Relaxed structures: Rh15IrPt20

A second Ir atom was put on Pt sites at different distances from the first, in Ir-doped Rh5Pt7. All runs used one cell of 36 atoms, in which the atoms and the lattice relaxed.

Rh15IrPt20 (Cm), relaxed in r2SCAN:
{"group": "Cm", "cell": {"a": 11.653, "b": 11.603, "c": 8.699, "beta": 116.65}, "sites": [["Ir", "2a", 0.2488, 0.5, 0.7466], ["Pt", "2a", 0.0024, 0.5, 0.5029], ["Pt", "2a", 0.0831, 0.5, 0.2505], ["Pt", "2a", 0.1663, 0.5, 0.9973], ["Pt", "2a", 0.251, 0, 0.2532], ["Pt", "2a", 0.3341, 0, 0.0016], ["Pt", "2a", 0.4159, 0, 0.7479], ["Pt", "4b", 0.0002, 0.167, 0.5003], ["Pt", "4b", 0.0833, 0.1665, 0.2526], ["Pt", "4b", 0.165, 0.1667, 0.9989], ["Pt", "4b", 0.249, 0.1662, 0.7473], ["Pt", "4b", 0.251, 0.3337, 0.2531], ["Pt", "4b", 0.3343, 0.3343, 0.9995], ["Pt", "4b", 0.4155, 0.3334, 0.7467], ["Rh", "2a", 0.082, 0, 0.7466], ["Rh", "2a", 0.1665, 0, 0.4995], ["Rh", "2a", 0.3325, 0.5, 0.5033], ["Rh", "2a", 0.4191, 0.5, 0.2546], ["Rh", "2a", 0.4963, 0.5, 0.9942], ["Rh", "4b", 0.0832, 0.3347, 0.7472], ["Rh", "4b", 0.1674, 0.3353, 0.5019], ["Rh", "4b", 0.3335, 0.1665, 0.5006], ["Rh", "4b", 0.4186, 0.1666, 0.2533], ["Rh", "4b", 0.4998, 0.1668, 0.9995]]}

Rh15IrPt20 (Cm), relaxed in PBEsol:
{"group": "Cm", "cell": {"a": 11.585, "b": 11.54, "c": 8.648, "beta": 116.63}, "sites": [["Ir", "2a", 0.2489, 0.5, 0.7468], ["Pt", "2a", 0.0021, 0.5, 0.5026], ["Pt", "2a", 0.0831, 0.5, 0.2507], ["Pt", "2a", 0.1663, 0.5, 0.9976], ["Pt", "2a", 0.251, 0, 0.253], ["Pt", "2a", 0.3341, 0, 0.0014], ["Pt", "2a", 0.4161, 0, 0.748], ["Pt", "4b", 0.0002, 0.1669, 0.5002], ["Pt", "4b", 0.0833, 0.1666, 0.2524], ["Pt", "4b", 0.1652, 0.1667, 0.9989], ["Pt", "4b", 0.2491, 0.1663, 0.7473], ["Pt", "4b", 0.2509, 0.3336, 0.2529], ["Pt", "4b", 0.3342, 0.3342, 0.9996], ["Pt", "4b", 0.4156, 0.3335, 0.747], ["Rh", "2a", 0.082, 0, 0.7469], ["Rh", "2a", 0.1665, 0, 0.4996], ["Rh", "2a", 0.3326, 0.5, 0.5029], ["Rh", "2a", 0.4189, 0.5, 0.254], ["Rh", "2a", 0.4968, 0.5, 0.9951], ["Rh", "4b", 0.0832, 0.3346, 0.7475], ["Rh", "4b", 0.1673, 0.3351, 0.5017], ["Rh", "4b", 0.3335, 0.1665, 0.5005], ["Rh", "4b", 0.4184, 0.1666, 0.2529], ["Rh", "4b", 0.4998, 0.1667, 0.9996]]}

Rh15Ir2Pt19 (Cm), close pair, relaxed in r2SCAN:
{"group": "Cm", "cell": {"a": 11.636, "b": 11.603, "c": 8.688, "beta": 116.56}, "sites": [["Ir", "2a", 0.003, 0.5, 0.5038], ["Ir", "2a", 0.2454, 0.5, 0.7424], ["Pt", "2a", 0.0822, 0.5, 0.2528], ["Pt", "2a", 0.1664, 0.5, 0.9996], ["Pt", "2a", 0.2535, 0, 0.256], ["Pt", "2a", 0.3341, 0, 0.9993], ["Pt", "2a", 0.4169, 0, 0.7457], ["Pt", "4b", 0.0002, 0.1664, 0.5002], ["Pt", "4b", 0.0835, 0.1664, 0.2529], ["Pt", "4b", 0.1654, 0.1665, 0.9993], ["Pt", "4b", 0.249, 0.1666, 0.7468], ["Pt", "4b", 0.251, 0.3332, 0.2535], ["Pt", "4b", 0.3339, 0.3349, 0.9989], ["Pt", "4b", 0.4154, 0.3338, 0.7466], ["Rh", "2a", 0.082, 0, 0.7471], ["Rh", "2a", 0.1661, 0, 0.5001], ["Rh", "2a", 0.3329, 0.5, 0.5026], ["Rh", "2a", 0.4189, 0.5, 0.254], ["Rh", "2a", 0.4971, 0.5, 0.995], ["Rh", "4b", 0.0826, 0.3359, 0.7455], ["Rh", "4b", 0.1658, 0.3361, 0.5018], ["Rh", "4b", 0.3352, 0.1654, 0.5007], ["Rh", "4b", 0.419, 0.1653, 0.255], ["Rh", "4b", 0.4998, 0.1667, 0.9997]]}

Rh15Ir2Pt19 (Cm), close pair, relaxed in PBEsol:
{"group": "Cm", "cell": {"a": 11.571, "b": 11.54, "c": 8.637, "beta": 116.56}, "sites": [["Ir", "2a", 0.0027, 0.5, 0.5033], ["Ir", "2a", 0.246, 0.5, 0.7432], ["Pt", "2a", 0.0823, 0.5, 0.2528], ["Pt", "2a", 0.1664, 0.5, 0.9994], ["Pt", "2a", 0.2531, 0, 0.2555], ["Pt", "2a", 0.334, 0, 0.9994], ["Pt", "2a", 0.4169, 0, 0.746], ["Pt", "4b", 0.0001, 0.1665, 0.5002], ["Pt", "4b", 0.0835, 0.1664, 0.2526], ["Pt", "4b", 0.1655, 0.1665, 0.9992], ["Pt", "4b", 0.2491, 0.1667, 0.7468], ["Pt", "4b", 0.2509, 0.3332, 0.2533], ["Pt", "4b", 0.3339, 0.3347, 0.9991], ["Pt", "4b", 0.4155, 0.3338, 0.7469], ["Rh", "2a", 0.082, 0, 0.7473], ["Rh", "2a", 0.1662, 0, 0.5], ["Rh", "2a", 0.333, 0.5, 0.5024], ["Rh", "2a", 0.4187, 0.5, 0.2536], ["Rh", "2a", 0.4975, 0.5, 0.9958], ["Rh", "4b", 0.0826, 0.3357, 0.746], ["Rh", "4b", 0.1658, 0.3359, 0.5016], ["Rh", "4b", 0.3351, 0.1655, 0.5006], ["Rh", "4b", 0.4188, 0.1654, 0.2545], ["Rh", "4b", 0.4998, 0.1667, 0.9997]]}

Rh15Ir2Pt19 (Cm), middle pair, relaxed in r2SCAN:
{"group": "Cm", "cell": {"a": 11.641, "b": 11.603, "c": 8.688, "beta": 116.64}, "sites": [["Ir", "2a", 0.0828, 0.5, 0.2515], ["Ir", "2a", 0.2492, 0.5, 0.7485], ["Pt", "2a", 0.0029, 0.5, 0.5009], ["Pt", "2a", 0.1655, 0.5, 0.9997], ["Pt", "2a", 0.2506, 0, 0.2536], ["Pt", "2a", 0.337, 0, 0.0047], ["Pt", "2a", 0.4159, 0, 0.7457], ["Pt", "4b", 0, 0.1669, 0.5003], ["Pt", "4b", 0.0833, 0.1659, 0.2527], ["Pt", "4b", 0.1651, 0.1666, 0.9991], ["Pt", "4b", 0.2493, 0.166, 0.7475], ["Pt", "4b", 0.2501, 0.3339, 0.2526], ["Pt", "4b", 0.3343, 0.334, 0.9996], ["Pt", "4b", 0.4153, 0.3337, 0.7464], ["Rh", "2a", 0.0825, 0, 0.7473], ["Rh", "2a", 0.1663, 0, 0.5], ["Rh", "2a", 0.3286, 0.5, 0.4981], ["Rh", "2a", 0.4193, 0.5, 0.2541], ["Rh", "2a", 0.4963, 0.5, 0.9942], ["Rh", "4b", 0.0005, 0.3348, 0.0019], ["Rh", "4b", 0.0832, 0.3349, 0.7473], ["Rh", "4b", 0.167, 0.3364, 0.4999], ["Rh", "4b", 0.3334, 0.1668, 0.5], ["Rh", "4b", 0.4202, 0.1656, 0.2533]]}

Rh15Ir2Pt19 (Cm), middle pair, relaxed in PBEsol:
{"group": "Cm", "cell": {"a": 11.575, "b": 11.54, "c": 8.638, "beta": 116.62}, "sites": [["Ir", "2a", 0.0828, 0.5, 0.2515], ["Ir", "2a", 0.2493, 0.5, 0.7484], ["Pt", "2a", 0.0026, 0.5, 0.5007], ["Pt", "2a", 0.1656, 0.5, 0.9997], ["Pt", "2a", 0.2506, 0, 0.2534], ["Pt", "2a", 0.3366, 0, 0.0041], ["Pt", "2a", 0.416, 0, 0.7461], ["Pt", "4b", 0, 0.1668, 0.5003], ["Pt", "4b", 0.0832, 0.1661, 0.2525], ["Pt", "4b", 0.1653, 0.1666, 0.9991], ["Pt", "4b", 0.2493, 0.1661, 0.7475], ["Pt", "4b", 0.25, 0.3339, 0.2526], ["Pt", "4b", 0.3342, 0.334, 0.9997], ["Pt", "4b", 0.4154, 0.3338, 0.7468], ["Rh", "2a", 0.0824, 0, 0.7475], ["Rh", "2a", 0.1663, 0, 0.5], ["Rh", "2a", 0.3294, 0.5, 0.4985], ["Rh", "2a", 0.419, 0.5, 0.2536], ["Rh", "2a", 0.4969, 0.5, 0.9951], ["Rh", "4b", 0.0004, 0.3347, 0.0017], ["Rh", "4b", 0.0832, 0.3348, 0.7475], ["Rh", "4b", 0.1669, 0.3362, 0.4999], ["Rh", "4b", 0.3334, 0.1668, 0.5], ["Rh", "4b", 0.4198, 0.1656, 0.253]]}

Rh15Ir2Pt19 (P-1), far pair, relaxed in r2SCAN:
{"group": "P-1", "cell": {"a": 8.215, "b": 8.216, "c": 8.693, "alpha": 71.46, "beta": 71.48, "gamma": 89.78}, "sites": [["Ir", "2i", 0.0841, 0.9183, 0.7464], ["Pt", "1g", 0, 0.5, 0.5], ["Pt", "2i", 0.084, 0.584, 0.7468], ["Pt", "2i", 0.1644, 0.6664, 0.9994], ["Pt", "2i", 0.1659, 0.0012, 0.9985], ["Pt", "2i", 0.2491, 0.7488, 0.2529], ["Pt", "2i", 0.2492, 0.0827, 0.2511], ["Pt", "2i", 0.3314, 0.1641, 0.5026], ["Pt", "2i", 0.417, 0.2507, 0.748], ["Pt", "2i", 0.4182, 0.5839, 0.7469], ["Pt", "2i", 0.4987, 0.332, 0.0018], ["Rh", "1d", 0.5, 0, 0], ["Rh", "2i", 0.0004, 0.163, 0.499], ["Rh", "2i", 0.0852, 0.2493, 0.7457], ["Rh", "2i", 0.1629, 0.3298, 0.0053], ["Rh", "2i", 0.2488, 0.4154, 0.2534], ["Rh", "2i", 0.3308, 0.8344, 0.5019], ["Rh", "2i", 0.3333, 0.4996, 0.5007], ["Rh", "2i", 0.4158, 0.9183, 0.7469]]}

Rh15Ir2Pt19 (P-1), far pair, relaxed in PBEsol:
{"group": "P-1", "cell": {"a": 8.171, "b": 8.171, "c": 8.641, "alpha": 71.49, "beta": 71.5, "gamma": 89.8}, "sites": [["Ir", "2i", 0.0841, 0.9181, 0.2467], ["Pt", "1c", 0, 0.5, 0], ["Pt", "2i", 0.0839, 0.5841, 0.2472], ["Pt", "2i", 0.1646, 0.6664, 0.4996], ["Pt", "2i", 0.166, 0.0011, 0.4987], ["Pt", "2i", 0.2491, 0.0828, 0.7512], ["Pt", "2i", 0.2491, 0.7489, 0.7528], ["Pt", "2i", 0.3316, 0.1644, 0.0023], ["Pt", "2i", 0.4169, 0.2505, 0.248], ["Pt", "2i", 0.418, 0.584, 0.247], ["Pt", "2i", 0.4988, 0.3321, 0.5016], ["Rh", "1f", 0.5, 0, 0.5], ["Rh", "2i", 0.0004, 0.1634, 0.9991], ["Rh", "2i", 0.0851, 0.2493, 0.2463], ["Rh", "2i", 0.1635, 0.3304, 0.5044], ["Rh", "2i", 0.2487, 0.4153, 0.7531], ["Rh", "2i", 0.3311, 0.8343, 0.0017], ["Rh", "2i", 0.3332, 0.4996, 0.0006], ["Rh", "2i", 0.4158, 0.9182, 0.2473]]}
